Relaxed structures from a DFT study of these cases:
- H2 adsorbed on amorphous Si3N4 with 4.3 NH2 and 4.3 NH per nm², carrying the product of Ru(dmbd)(CO)3 → Ru(dmbd)(CO)2* + CO
- the reaction Ru(dmbd)(CO)2* + H2 → RuH(CO)2(dmbd·H)* on amorphous Si3N4 with 4.3 NH2 and 4.3 NH per nm², carrying the product of Ru(dmbd)(CO)3 → Ru(dmbd)(CO)2* + CO
- the reaction Ru(dmbd)(CO)2* + H2 → Ru(dmbd)(CO)2(H2) (which leaves the surface) on amorphous Si3N4 with 4.3 NH2 and 4.3 NH per nm², carrying the product of Ru(dmbd)(CO)3 → Ru(dmbd)(CO)2* + CO
- the reaction Ru(dmbd)(CO)2* + H2 → Ru(dmbd)(CO)(H2)* + CO (with the co-reactant's H-H bond parted) on amorphous Si3N4 with 4.3 NH2 and 4.3 NH per nm², carrying the product of Ru(dmbd)(CO)3 → Ru(dmbd)(CO)2* + CO

They can include metastable forms and reference structures, such as a clean host or a free molecule. Learned potentials proposed many of the starting structures, and made any amorphous part.

A slab (C8H38N46O2RuSi31), relaxed in r2SCAN+rVV10 with the first 39 atoms held:
126
Lattice="10.7284 0 0 0.5929 10.8538 0 0 0 27.5" pbc="T T F"
H 2.188 4.547 6
H 5.754 2.33 6.18
H 10.494 4.261 6.169
H 3.997 7.335 6.398
H 6.981 8.052 6.417
H 3.483 2.948 6.589
H 6.258 10.457 6.727
H 5.228 4.859 6.786
Si 1.007 4.577 6.898
H 1.956 8.568 7.009
H 10.335 1.802 7.178
N 3.734 6.919 7.282
Si 5.192 1.868 7.478
N 3.711 2.662 7.536
N 8.811 6.255 7.483
H 2.967 10.382 7.474
N 5.474 0.144 7.553
H 8.732 0.884 7.605
H 11.187 8.916 7.608
N 0.959 6.191 7.706
Si 7.428 7.49 7.714
N 8.138 0.096 7.828
Si 4.791 5.75 7.882
Si 2.231 7.385 7.867
N 10.335 8.554 8.019
N 1.193 3.546 8.275
Si 10.277 6.88 8.401
N 3.258 10.443 8.433
Si 10.619 2.415 8.501
N 6.178 6.616 8.522
Si 6.697 0.455 8.707
N 6.376 2.136 8.839
Si 2.889 3.427 8.774
Si 9.291 9.658 8.783
Si 8.696 4.95 8.914
N 7.897 8.588 8.904
N 9.094 3.269 8.985
N 3.942 4.813 9.137
N 2.371 7.853 9.543
Si 2.247 0.795 9.613
N 0.525 1.135 9.568
Si 3.47 9.264 9.637
Si 7.495 3.031 9.844
N 9.798 5.966 9.79
N 7.272 4.745 9.889
N 3.067 2.259 9.992
N 4.973 8.637 9.991
Si 6.626 8.923 10.006
Si 6.413 6.199 10.214
N 7.095 10.527 10.343
N 9.644 10.498 10.316
Si 3.915 5.093 10.827
N 3.39 10.562 10.811
Si 10.518 0.256 10.91
Si 1.98 7.077 11.114
N 6.995 7.619 11.106
N 5.008 6.282 11.245
N 2.294 5.35 11.272
Si 10.053 5.737 11.449
N 7.777 2.467 11.466
Si 8.421 10.301 11.5
Si 3.633 2.44 11.619
N 4.62 3.782 11.605
Si 4.739 7.956 11.618
N 0.949 9.671 11.637
N 10.535 4.11 11.83
N 0.392 7.047 11.769
N 3.063 8.02 12.144
N 4.716 1.248 12.221
N 10.447 1.345 12.282
Si 9.428 2.783 12.282
Si 4.32 10.706 12.278
Si 1.474 4.26 12.409
N 8.951 8.834 12.375
Si 6.421 1.754 12.523
H 5.048 4.005 12.499
N 8.719 5.999 12.496
Si 7.923 7.478 12.525
Si 10.634 8.554 12.452
N 2.204 2.676 12.576
N 5.225 9.282 12.682
H 6.191 9.595 12.772
N 7.241 0.284 12.861
Si 2.127 9.355 12.871
Si 1.241 1.395 13.245
H 8.616 5.319 13.244
N 2.913 10.827 13.334
H 7.638 0.079 13.768
N 6.2 2.833 13.829
N 9.008 3.228 13.911
N 0.855 8.785 13.897
N 1.64 4.964 13.96
N 6.943 7.394 13.992
H 6.147 8.03 13.989
H 1.31 5.908 14.102
H 6.553 6.456 14.058
H 6.951 3.414 14.17
H 9.84 3.536 14.407
H 8.608 2.484 14.473
H 5.465 2.664 14.497
H 0.924 8.154 14.681
N 0.753 1.821 14.841
H 1.397 4.393 14.758
H 10.69 1.292 15.19
H 4.407 6.637 15.284
H 1.5 1.741 15.521
H 4.393 8.384 15.58
C 8.566 9.402 15.736
O 9.019 10.471 15.666
C 9.46 6.792 15.943
O 10.485 6.257 16.039
Ru 7.836 7.711 16.024
H 6.18 5.287 16.056
C 4.506 7.406 16.053
C 6.561 6.046 16.737
H 3.66 7.273 16.735
C 5.793 7.261 16.816
H 5.098 9.945 16.815
C 6.364 8.337 17.541
H 7.021 5.634 17.627
C 5.702 9.675 17.681
H 6.451 10.453 17.835
C 7.669 8.069 18.121
H 8.175 8.925 18.556
H 5.045 9.678 18.557
H 7.815 7.159 18.696

A slab (C8H40N46O2RuSi31), relaxed in r2SCAN+rVV10 with the first 39 atoms held:
128
Lattice="10.7284 0 0 0.5929 10.8538 0 0 0 27.5" pbc="T T F"
H 2.188 4.547 6
H 5.754 2.33 6.18
H 10.494 4.261 6.169
H 3.997 7.335 6.398
H 6.981 8.052 6.417
H 3.483 2.948 6.589
H 6.258 10.457 6.727
H 5.228 4.859 6.786
Si 1.007 4.577 6.898
H 1.956 8.568 7.009
H 10.335 1.802 7.178
N 3.734 6.919 7.282
Si 5.192 1.868 7.478
N 3.711 2.662 7.536
N 8.811 6.255 7.483
H 2.967 10.382 7.474
N 5.474 0.144 7.553
H 8.732 0.884 7.605
H 11.187 8.916 7.608
N 0.959 6.191 7.706
Si 7.428 7.49 7.714
N 8.138 0.096 7.828
Si 4.791 5.75 7.882
Si 2.231 7.385 7.867
N 10.335 8.554 8.019
N 1.193 3.546 8.275
Si 10.277 6.88 8.401
N 3.258 10.443 8.433
Si 10.619 2.415 8.501
N 6.178 6.616 8.522
Si 6.697 0.455 8.707
N 6.376 2.136 8.839
Si 2.889 3.427 8.774
Si 9.291 9.658 8.783
Si 8.696 4.95 8.914
N 7.897 8.588 8.904
N 9.094 3.269 8.985
N 3.942 4.813 9.137
N 2.371 7.853 9.543
Si 2.246 0.795 9.612
N 0.524 1.134 9.568
Si 3.471 9.264 9.636
Si 7.496 3.031 9.843
N 9.798 5.966 9.791
N 7.272 4.745 9.889
N 3.067 2.258 9.991
N 4.973 8.637 9.991
Si 6.627 8.923 10.007
Si 6.414 6.199 10.214
N 7.096 10.527 10.345
N 9.643 10.496 10.318
Si 3.915 5.094 10.827
N 3.389 10.562 10.81
Si 10.517 0.255 10.91
Si 1.978 7.078 11.114
N 6.998 7.618 11.106
N 5.009 6.283 11.245
N 2.293 5.352 11.27
N 7.779 2.465 11.464
Si 10.052 5.737 11.45
Si 8.421 10.302 11.504
Si 3.635 2.44 11.617
N 4.619 3.784 11.603
Si 4.738 7.956 11.618
N 0.949 9.671 11.638
N 10.536 4.11 11.832
N 0.39 7.049 11.772
N 3.062 8.02 12.145
N 4.719 1.249 12.217
N 10.449 1.345 12.281
Si 9.43 2.782 12.282
Si 4.322 10.707 12.273
Si 1.476 4.261 12.408
N 8.949 8.835 12.385
Si 6.423 1.756 12.522
H 5.051 4.001 12.497
N 8.715 5.997 12.496
Si 7.922 7.477 12.528
Si 10.633 8.556 12.455
N 2.205 2.676 12.573
N 5.224 9.281 12.682
H 6.189 9.594 12.773
N 7.246 0.288 12.865
Si 2.128 9.357 12.87
Si 1.243 1.397 13.242
H 8.621 5.325 13.252
N 2.916 10.829 13.333
H 7.612 0.059 13.779
N 6.204 2.849 13.816
N 9.012 3.224 13.912
N 0.856 8.791 13.899
N 1.648 4.963 13.958
H 6.512 6.457 14.018
N 6.934 7.384 13.993
H 6.157 8.044 14.006
H 6.968 3.421 14.146
H 1.325 5.909 14.103
H 9.845 3.531 14.407
H 8.611 2.48 14.473
H 5.497 2.662 14.509
H 0.929 8.157 14.68
N 0.762 1.827 14.841
H 1.408 4.392 14.757
H 4.513 0.297 15.212
H 10.704 1.295 15.197
H 4.473 6.304 15.286
H 5.179 0.349 15.544
H 1.515 1.752 15.515
H 4.368 8.017 15.72
C 8.431 9.336 15.834
O 8.811 10.433 15.767
H 6.379 5.044 15.854
C 9.523 6.799 15.902
O 10.58 6.334 16.01
Ru 7.836 7.579 16.036
C 4.547 7.014 16.112
C 6.719 5.754 16.604
H 3.726 6.779 16.796
C 5.863 6.888 16.831
H 4.872 9.432 17.227
H 7.241 5.291 17.433
C 6.371 7.921 17.658
C 5.599 9.161 17.99
H 6.275 10.004 18.138
C 7.716 7.712 18.161
H 7.965 6.764 18.63
H 8.164 8.56 18.669
H 5.056 9.012 18.929

A slab (C8H40N46O2RuSi31), relaxed in r2SCAN+rVV10 with the first 39 atoms held:
128
Lattice="10.7284 0 0 0.5929 10.8538 0 0 0 27.5" pbc="T T F"
H 2.188 4.547 6
H 5.754 2.33 6.18
H 10.494 4.261 6.169
H 3.997 7.335 6.398
H 6.981 8.052 6.417
H 3.483 2.948 6.589
H 6.258 10.457 6.727
H 5.228 4.859 6.786
Si 1.007 4.577 6.898
H 1.956 8.568 7.009
H 10.335 1.802 7.178
N 3.734 6.919 7.282
Si 5.192 1.868 7.478
N 3.711 2.662 7.536
N 8.811 6.255 7.483
H 2.967 10.382 7.474
N 5.474 0.144 7.553
H 8.732 0.884 7.605
H 11.187 8.916 7.608
N 0.959 6.191 7.706
Si 7.428 7.49 7.714
N 8.138 0.096 7.828
Si 4.791 5.75 7.882
Si 2.231 7.385 7.867
N 10.335 8.554 8.019
N 1.193 3.546 8.275
Si 10.277 6.88 8.401
N 3.258 10.443 8.433
Si 10.619 2.415 8.501
N 6.178 6.616 8.522
Si 6.697 0.455 8.707
N 6.376 2.136 8.839
Si 2.889 3.427 8.774
Si 9.291 9.658 8.783
Si 8.696 4.95 8.914
N 7.897 8.588 8.904
N 9.094 3.269 8.985
N 3.942 4.813 9.137
N 2.371 7.853 9.543
Si 2.247 0.795 9.613
N 0.525 1.135 9.568
Si 3.47 9.264 9.637
Si 7.495 3.031 9.843
N 9.798 5.967 9.79
N 7.272 4.745 9.889
N 3.067 2.259 9.992
N 4.973 8.637 9.992
Si 6.626 8.923 10.006
Si 6.413 6.199 10.214
N 7.095 10.527 10.343
N 9.644 10.498 10.315
Si 3.916 5.092 10.827
N 3.39 10.562 10.811
Si 10.517 0.256 10.91
Si 1.981 7.077 11.114
N 6.994 7.619 11.108
N 5.008 6.282 11.245
N 2.296 5.35 11.273
Si 10.054 5.737 11.448
N 7.776 2.468 11.465
Si 8.421 10.301 11.499
Si 3.633 2.439 11.619
N 4.62 3.782 11.607
Si 4.74 7.955 11.619
N 0.949 9.671 11.637
N 10.536 4.11 11.825
N 0.393 7.047 11.768
N 3.063 8.02 12.144
N 4.716 1.248 12.22
N 10.446 1.345 12.281
Si 9.429 2.785 12.278
Si 4.32 10.705 12.278
Si 1.473 4.26 12.408
N 8.952 8.833 12.373
Si 6.421 1.753 12.522
H 5.046 4.006 12.501
N 8.723 6.001 12.499
Si 7.924 7.478 12.527
Si 10.634 8.554 12.451
N 2.203 2.675 12.576
N 5.226 9.281 12.683
H 6.191 9.595 12.777
N 7.239 0.282 12.859
Si 2.127 9.355 12.871
Si 1.239 1.395 13.245
H 8.611 5.311 13.236
N 2.913 10.827 13.334
H 7.648 0.09 13.763
N 6.202 2.821 13.836
N 9.008 3.24 13.902
N 0.854 8.785 13.896
N 1.634 4.963 13.961
N 6.949 7.394 13.999
H 6.142 8.017 13.99
H 1.298 5.904 14.102
H 6.577 6.45 14.078
H 6.943 3.413 14.179
H 9.839 3.548 14.4
H 8.599 2.508 14.472
H 5.458 2.657 14.496
H 0.925 8.153 14.681
N 0.747 1.82 14.84
H 1.39 4.389 14.756
H 10.673 1.304 15.182
H 4.38 6.743 15.316
H 1.487 1.733 15.527
H 4.41 8.499 15.546
O 9.065 10.494 15.64
C 8.602 9.429 15.712
O 10.456 6.246 16.032
C 9.44 6.802 15.953
Ru 7.838 7.759 16.028
H 6.118 5.378 16.138
C 4.498 7.537 16.056
H 3.65 7.452 16.742
H 5.17 10.089 16.713
H 8.418 3.675 16.822
C 6.517 6.151 16.791
C 5.78 7.386 16.825
H 8.33 2.985 17.086
C 6.374 8.471 17.517
C 5.748 9.832 17.601
H 6.962 5.76 17.698
H 6.515 10.593 17.745
C 7.669 8.19 18.113
H 8.194 9.047 18.524
H 5.073 9.882 18.462
H 7.788 7.295 18.717

A slab (C8H38N46O2RuSi31), relaxed in r2SCAN+rVV10 with the first 39 atoms held:
126
Lattice="10.7284 0 0 0.5929 10.8538 0 0 0 27.5" pbc="T T F"
H 2.188 4.547 6
H 5.754 2.33 6.18
H 10.494 4.261 6.169
H 3.997 7.335 6.398
H 6.981 8.052 6.417
H 3.483 2.948 6.589
H 6.258 10.457 6.727
H 5.228 4.859 6.786
Si 1.007 4.577 6.898
H 1.956 8.568 7.009
H 10.335 1.802 7.178
N 3.734 6.919 7.282
Si 5.192 1.868 7.478
N 3.711 2.662 7.536
N 8.811 6.255 7.483
H 2.967 10.382 7.474
N 5.474 0.144 7.553
H 8.732 0.884 7.605
H 11.187 8.916 7.608
N 0.959 6.191 7.706
Si 7.428 7.49 7.714
N 8.138 0.096 7.828
Si 4.791 5.75 7.882
Si 2.231 7.385 7.867
N 10.335 8.554 8.019
N 1.193 3.546 8.275
Si 10.277 6.88 8.401
N 3.258 10.443 8.433
Si 10.619 2.415 8.501
N 6.178 6.616 8.522
Si 6.697 0.455 8.707
N 6.376 2.136 8.839
Si 2.889 3.427 8.774
Si 9.291 9.658 8.783
Si 8.696 4.95 8.914
N 7.897 8.588 8.904
N 9.094 3.269 8.985
N 3.942 4.813 9.137
N 2.371 7.853 9.543
Si 2.249 0.795 9.613
N 0.527 1.136 9.566
Si 3.472 9.264 9.637
Si 7.495 3.031 9.843
N 9.797 5.968 9.789
N 7.273 4.745 9.891
N 3.067 2.26 9.994
N 4.974 8.635 9.992
Si 6.626 8.923 10.007
Si 6.412 6.199 10.214
N 7.096 10.527 10.343
N 9.644 10.504 10.313
Si 3.916 5.092 10.827
N 3.394 10.563 10.81
Si 10.519 0.257 10.906
Si 1.982 7.077 11.115
N 6.993 7.618 11.109
N 5.007 6.281 11.245
N 2.296 5.349 11.276
Si 10.054 5.737 11.447
N 7.777 2.466 11.465
Si 8.423 10.303 11.498
Si 3.636 2.44 11.62
N 4.622 3.782 11.605
Si 4.743 7.955 11.622
N 0.954 9.671 11.625
N 10.532 4.107 11.819
N 0.395 7.046 11.77
N 3.064 8.02 12.144
N 4.719 1.249 12.222
N 10.45 1.346 12.279
Si 9.427 2.781 12.277
Si 4.323 10.705 12.278
Si 1.467 4.258 12.404
Si 10.637 8.558 12.443
N 8.956 8.834 12.363
Si 6.424 1.751 12.525
H 5.058 4.007 12.494
N 8.725 6.002 12.5
Si 7.93 7.48 12.524
N 2.207 2.68 12.582
N 5.226 9.281 12.683
H 6.191 9.592 12.782
N 7.246 0.282 12.863
Si 2.129 9.358 12.865
Si 1.242 1.395 13.244
H 8.608 5.311 13.236
N 2.914 10.83 13.331
H 7.641 0.073 13.77
N 6.2 2.824 13.832
N 9.008 3.228 13.907
N 0.852 8.798 13.888
N 1.595 4.954 13.967
N 6.968 7.413 14
H 6.176 8.053 14.027
H 1.18 5.862 14.126
H 6.574 6.482 14.123
H 6.928 3.434 14.171
H 9.847 3.512 14.405
H 8.592 2.488 14.462
H 5.433 2.688 14.47
H 1.377 4.345 14.745
H 0.924 8.165 14.67
N 0.751 1.814 14.843
H 10.681 1.289 15.182
H 3.085 7.109 15.172
H 3.919 4.923 15.362
H 1.494 1.714 15.524
O 9.002 10.552 15.715
C 8.573 9.476 15.827
H 3.225 8.746 15.851
O 10.569 6.517 15.967
C 9.512 7.002 15.971
C 3.407 7.688 16.044
Ru 7.822 7.779 16.008
C 4.426 4.945 16.333
C 4.853 7.437 16.347
H 5.415 9.5 16.268
C 5.778 8.491 16.441
H 4.968 4.01 16.476
C 5.348 6.122 16.455
H 7.134 4.95 16.604
C 6.739 5.964 16.6
H 2.763 7.378 16.875
H 3.63 4.99 17.084
H 6.512 8.475 17.316
H 7.264 6.573 17.425

A slab (C8H40N46O2RuSi31), relaxed in r2SCAN+rVV10 with the first 39 atoms held:
128
Lattice="10.7284 0 0 0.5929 10.8538 0 0 0 27.5" pbc="T T F"
H 2.188 4.547 6
H 5.754 2.33 6.18
H 10.494 4.261 6.169
H 3.997 7.335 6.398
H 6.981 8.052 6.417
H 3.483 2.948 6.589
H 6.258 10.457 6.727
H 5.228 4.859 6.786
Si 1.007 4.577 6.898
H 1.956 8.568 7.009
H 10.335 1.802 7.178
N 3.734 6.919 7.282
Si 5.192 1.868 7.478
N 3.711 2.662 7.536
N 8.811 6.255 7.483
H 2.967 10.382 7.474
N 5.474 0.144 7.553
H 8.732 0.884 7.605
H 11.187 8.916 7.608
N 0.959 6.191 7.706
Si 7.428 7.49 7.714
N 8.138 0.096 7.828
Si 4.791 5.75 7.882
Si 2.231 7.385 7.867
N 10.335 8.554 8.019
N 1.193 3.546 8.275
Si 10.277 6.88 8.401
N 3.258 10.443 8.433
Si 10.619 2.415 8.501
N 6.178 6.616 8.522
Si 6.697 0.455 8.707
N 6.376 2.136 8.839
Si 2.889 3.427 8.774
Si 9.291 9.658 8.783
Si 8.696 4.95 8.914
N 7.897 8.588 8.904
N 9.094 3.269 8.985
N 3.942 4.813 9.137
N 2.371 7.853 9.543
Si 2.247 0.795 9.613
N 0.526 1.135 9.568
Si 3.47 9.264 9.637
Si 7.495 3.031 9.844
N 9.797 5.967 9.79
N 7.272 4.745 9.889
N 3.067 2.259 9.992
N 4.973 8.637 9.991
Si 6.626 8.923 10.006
Si 6.413 6.199 10.215
N 7.095 10.527 10.342
N 9.644 10.5 10.314
Si 3.915 5.091 10.827
N 3.39 10.562 10.811
Si 10.518 0.257 10.91
Si 1.981 7.076 11.114
N 6.992 7.62 11.109
N 5.008 6.281 11.244
N 2.295 5.349 11.273
Si 10.053 5.738 11.449
N 7.777 2.469 11.466
Si 8.421 10.302 11.498
Si 3.632 2.439 11.62
N 4.619 3.781 11.606
Si 4.742 7.955 11.618
N 0.951 9.672 11.636
N 10.534 4.11 11.829
N 0.394 7.047 11.768
N 3.064 8.02 12.143
N 4.716 1.248 12.22
N 10.446 1.345 12.281
Si 9.428 2.784 12.281
Si 4.32 10.705 12.278
Si 1.473 4.259 12.41
Si 10.636 8.555 12.448
N 8.954 8.835 12.37
Si 6.42 1.755 12.521
H 5.047 4.005 12.5
N 8.72 6.003 12.498
Si 7.925 7.481 12.527
N 2.202 2.675 12.578
N 5.226 9.282 12.682
H 6.191 9.597 12.774
N 7.238 0.283 12.858
Si 2.129 9.354 12.869
Si 1.239 1.393 13.246
H 8.614 5.318 13.242
N 2.914 10.826 13.334
H 7.649 0.092 13.761
N 6.201 2.83 13.829
N 9.008 3.23 13.911
N 0.856 8.782 13.894
N 1.634 4.96 13.963
N 6.957 7.409 14.003
H 6.15 8.032 13.994
H 1.3 5.901 14.11
H 6.584 6.466 14.094
H 6.951 3.414 14.169
H 9.84 3.541 14.406
H 8.61 2.486 14.474
H 5.464 2.663 14.496
H 0.93 8.142 14.671
N 0.748 1.81 14.843
H 1.403 4.383 14.76
H 10.672 1.294 15.182
H 4.414 6.733 15.338
H 1.488 1.716 15.529
H 4.425 8.49 15.568
O 9.073 10.528 15.619
C 8.614 9.463 15.699
O 10.496 6.307 16.045
C 9.476 6.85 15.951
Ru 7.863 7.79 16.023
H 6.173 5.389 16.147
C 4.527 7.53 16.077
H 0.999 9.591 16.666
H 5.171 10.088 16.732
C 6.566 6.167 16.799
H 3.683 7.435 16.767
C 5.816 7.393 16.838
H 0.962 9.233 17.318
C 6.405 8.486 17.523
C 5.762 9.838 17.613
H 7.031 5.782 17.699
H 6.52 10.61 17.75
C 7.709 8.222 18.107
H 8.227 9.086 18.511
H 5.095 9.879 18.481
H 7.846 7.33 18.711

A slab (C8H38N46O2RuSi31), relaxed in r2SCAN+rVV10 with the first 39 atoms held:
126
Lattice="10.7284 0 0 0.5929 10.8538 0 0 0 27.5" pbc="T T F"
H 2.188 4.547 6
H 5.754 2.33 6.18
H 10.494 4.261 6.169
H 3.997 7.335 6.398
H 6.981 8.052 6.417
H 3.483 2.948 6.589
H 6.258 10.457 6.727
H 5.228 4.859 6.786
Si 1.007 4.577 6.898
H 1.956 8.568 7.009
H 10.335 1.802 7.178
N 3.734 6.919 7.282
Si 5.192 1.868 7.478
N 3.711 2.662 7.536
N 8.811 6.255 7.483
H 2.967 10.382 7.474
N 5.474 0.144 7.553
H 8.732 0.884 7.605
H 11.187 8.916 7.608
N 0.959 6.191 7.706
Si 7.428 7.49 7.714
N 8.138 0.096 7.828
Si 4.791 5.75 7.882
Si 2.231 7.385 7.867
N 10.335 8.554 8.019
N 1.193 3.546 8.275
Si 10.277 6.88 8.401
N 3.258 10.443 8.433
Si 10.619 2.415 8.501
N 6.178 6.616 8.522
Si 6.697 0.455 8.707
N 6.376 2.136 8.839
Si 2.889 3.427 8.774
Si 9.291 9.658 8.783
Si 8.696 4.95 8.914
N 7.897 8.588 8.904
N 9.094 3.269 8.985
N 3.942 4.813 9.137
N 2.371 7.853 9.543
Si 2.247 0.795 9.613
N 0.525 1.135 9.568
Si 3.47 9.264 9.637
Si 7.495 3.031 9.844
N 9.798 5.966 9.79
N 7.272 4.745 9.89
N 3.067 2.259 9.992
N 4.973 8.637 9.991
Si 6.626 8.923 10.006
Si 6.413 6.199 10.214
N 7.095 10.527 10.343
N 9.644 10.499 10.315
Si 3.915 5.092 10.827
N 3.39 10.562 10.811
Si 10.518 0.256 10.91
Si 1.981 7.077 11.114
N 6.993 7.619 11.107
N 5.008 6.282 11.244
N 2.295 5.35 11.273
Si 10.054 5.737 11.449
N 7.777 2.468 11.466
Si 8.421 10.301 11.5
Si 3.633 2.44 11.619
N 4.62 3.782 11.606
Si 4.74 7.956 11.618
N 0.95 9.671 11.636
N 10.535 4.11 11.828
N 0.393 7.047 11.768
N 3.064 8.021 12.144
N 4.717 1.249 12.221
N 10.447 1.345 12.281
Si 9.428 2.784 12.281
Si 4.32 10.706 12.277
Si 1.473 4.26 12.41
Si 10.634 8.555 12.45
N 8.952 8.834 12.374
Si 6.422 1.754 12.523
H 5.049 4.005 12.499
N 8.72 6 12.497
Si 7.924 7.478 12.526
N 2.204 2.677 12.578
N 5.226 9.282 12.682
H 6.191 9.596 12.773
N 7.24 0.283 12.861
Si 2.128 9.355 12.87
Si 1.241 1.395 13.245
H 8.613 5.316 13.241
N 2.914 10.827 13.334
H 7.643 0.083 13.765
N 6.201 2.83 13.83
N 9.009 3.23 13.91
N 0.855 8.786 13.895
N 1.632 4.964 13.963
N 6.948 7.397 13.996
H 6.146 8.027 13.99
H 1.283 5.9 14.107
H 6.566 6.456 14.072
H 6.951 3.412 14.173
H 9.841 3.539 14.405
H 8.611 2.485 14.474
H 5.463 2.661 14.496
H 0.924 8.155 14.68
N 0.751 1.817 14.842
H 1.395 4.385 14.758
H 10.687 1.288 15.186
H 4.391 6.711 15.312
H 1.497 1.732 15.522
H 4.409 8.465 15.56
O 9.073 10.478 15.639
C 8.607 9.415 15.712
C 9.447 6.787 15.948
O 10.46 6.231 16.043
Ru 7.843 7.743 16.023
H 6.141 5.352 16.114
C 4.505 7.499 16.06
H 3.659 7.4 16.747
H 5.149 10.047 16.749
C 6.536 6.12 16.776
C 5.791 7.35 16.825
C 6.381 8.433 17.521
C 5.743 9.787 17.625
H 6.992 5.724 17.675
H 6.505 10.554 17.765
C 7.68 8.157 18.11
H 8.201 9.015 18.524
H 5.082 9.822 18.497
H 7.809 7.259 18.707

A slab (C7H40N46ORuSi31), relaxed in r2SCAN+rVV10 with the first 39 atoms held:
126
Lattice="10.7284 0 0 0.5929 10.8538 0 0 0 27.5" pbc="T T F"
H 2.188 4.547 6
H 5.754 2.33 6.18
H 10.494 4.261 6.169
H 3.997 7.335 6.398
H 6.981 8.052 6.417
H 3.483 2.948 6.589
H 6.258 10.457 6.727
H 5.228 4.859 6.786
Si 1.007 4.577 6.898
H 1.956 8.568 7.009
H 10.335 1.802 7.178
N 3.734 6.919 7.282
Si 5.192 1.868 7.478
N 3.711 2.662 7.536
N 8.811 6.255 7.483
H 2.967 10.382 7.474
N 5.474 0.144 7.553
H 8.732 0.884 7.605
H 11.187 8.916 7.608
N 0.959 6.191 7.706
Si 7.428 7.49 7.714
N 8.138 0.096 7.828
Si 4.791 5.75 7.882
Si 2.231 7.385 7.867
N 10.335 8.554 8.019
N 1.193 3.546 8.275
Si 10.277 6.88 8.401
N 3.258 10.443 8.433
Si 10.619 2.415 8.501
N 6.178 6.616 8.522
Si 6.697 0.455 8.707
N 6.376 2.136 8.839
Si 2.889 3.427 8.774
Si 9.291 9.658 8.783
Si 8.696 4.95 8.914
N 7.897 8.588 8.904
N 9.094 3.269 8.985
N 3.942 4.813 9.137
N 2.371 7.853 9.543
Si 2.249 0.796 9.613
N 0.528 1.134 9.565
Si 3.471 9.264 9.637
Si 7.496 3.031 9.842
N 9.8 5.966 9.787
N 7.27 4.744 9.884
N 3.065 2.262 9.996
N 4.973 8.637 9.993
Si 6.626 8.924 10.005
Si 6.414 6.198 10.216
N 7.096 10.529 10.342
N 9.646 10.505 10.312
Si 3.916 5.092 10.828
N 3.394 10.563 10.81
Si 10.523 0.253 10.905
Si 1.98 7.078 11.12
N 6.989 7.623 11.111
N 5.009 6.282 11.246
N 2.297 5.351 11.284
Si 10.049 5.734 11.443
N 7.779 2.464 11.462
Si 8.424 10.306 11.496
Si 3.634 2.443 11.623
N 4.624 3.783 11.605
Si 4.745 7.955 11.621
N 0.957 9.664 11.624
N 10.533 4.109 11.829
N 0.391 7.041 11.779
N 3.066 8.021 12.146
N 4.718 1.25 12.221
N 10.455 1.343 12.276
Si 9.43 2.779 12.278
Si 4.325 10.706 12.276
Si 1.467 4.264 12.415
Si 10.638 8.558 12.45
N 8.959 8.839 12.36
Si 6.424 1.752 12.519
H 5.058 4.004 12.497
N 8.685 5.978 12.455
Si 7.938 7.482 12.516
N 2.207 2.686 12.588
N 5.229 9.281 12.687
H 6.195 9.597 12.761
N 7.243 0.282 12.861
Si 2.131 9.36 12.866
Si 1.244 1.395 13.244
H 8.668 5.378 13.275
N 2.917 10.831 13.329
H 7.638 0.071 13.768
N 6.21 2.84 13.82
N 9.014 3.198 13.916
N 0.855 8.808 13.889
N 1.586 4.964 13.979
H 6.529 6.515 14.036
N 7.002 7.416 14.015
H 1.205 5.889 14.126
H 6.264 8.116 14.075
H 6.992 3.389 14.151
H 9.84 3.531 14.405
H 8.655 2.428 14.471
H 5.516 2.635 14.522
H 0.878 8.221 14.708
N 0.758 1.804 14.849
H 1.376 4.358 14.761
H 9.374 6.929 15.058
H 10.692 1.271 15.183
H 5.296 5.181 15.236
H 4.644 6.829 15.337
H 1.507 1.685 15.52
O 9.058 10.391 15.594
C 8.719 9.276 15.671
C 5.091 6.016 15.91
Ru 8.155 7.564 15.934
H 7.357 4.621 16.176
H 4.838 8.771 16.171
H 4.321 5.673 16.608
C 6.308 6.408 16.699
C 7.41 5.534 16.759
H 9.48 7.302 16.758
C 5.299 8.736 17.16
C 6.399 7.719 17.272
H 5.691 9.729 17.379
H 8.06 5.487 17.62
H 4.501 8.531 17.883
C 7.619 7.988 17.974
H 7.766 9.002 18.331
H 8.032 7.235 18.635
